Relaxed surfaces of Sr3ZnON2 (P4/mmm)

Miller indices refer to the conventional cell with roughly a = 3.8 Å, c = 9.0 Å. A slab's termination, or an adsorbate's site, needn't be the most stable one. Unless it was free, the lattice is the bulk crystal's, which may come from another functional.

A (110) slab (8 N, 4 O, 12 Sr and 4 Zn atoms), relaxed in r2SCAN:
28
Lattice="5.3766 0 0 0 8.9087 0 0 0 23.465" pbc="T T F"
Zn 0 4.454 7.606
Sr 2.688 2.384 7.747
N 0 2.623 7.738
N 0 6.286 7.738
Sr 2.688 6.525 7.747
Sr 0 0 7.774
O 2.688 0 7.955
O 0 0 10.359
Sr 2.688 0 10.438
Sr 0 2.468 10.375
N 2.688 2.634 10.359
Zn 2.688 4.454 10.364
N 2.688 6.275 10.359
Sr 0 6.44 10.375
Sr 0 0 13.027
O 2.688 0 13.106
Sr 2.688 2.468 13.09
N 0 2.634 13.106
Zn 0 4.454 13.101
N 0 6.275 13.106
Sr 2.688 6.44 13.09
O 0 0 15.51
Sr 2.688 0 15.691
Sr 0 2.384 15.717
N 2.688 2.623 15.727
N 2.688 6.286 15.727
Sr 0 6.525 15.717
Zn 2.688 4.454 15.859

A (001) slab (4 N, 2 O, 6 Sr and 2 Zn atoms), relaxed in r2SCAN with the first 5 atoms held:
14
Lattice="3.8019 0 0 0 3.8019 0 0 0 30.7662" pbc="T T F"
Sr 0 0 14.157
O 1.901 1.901 14.157
Sr 1.901 1.901 16.609
N 0 0 16.788
Zn 0 0 18.612
Sr 1.901 1.901 7.628
N 0 0 7.883
Zn 0 0 9.708
N 0 0 11.535
Sr 1.901 1.901 11.708
N 0 0 20.434
Sr 1.901 1.901 20.59
Sr 0 0 22.998
O 1.901 1.901 22.98
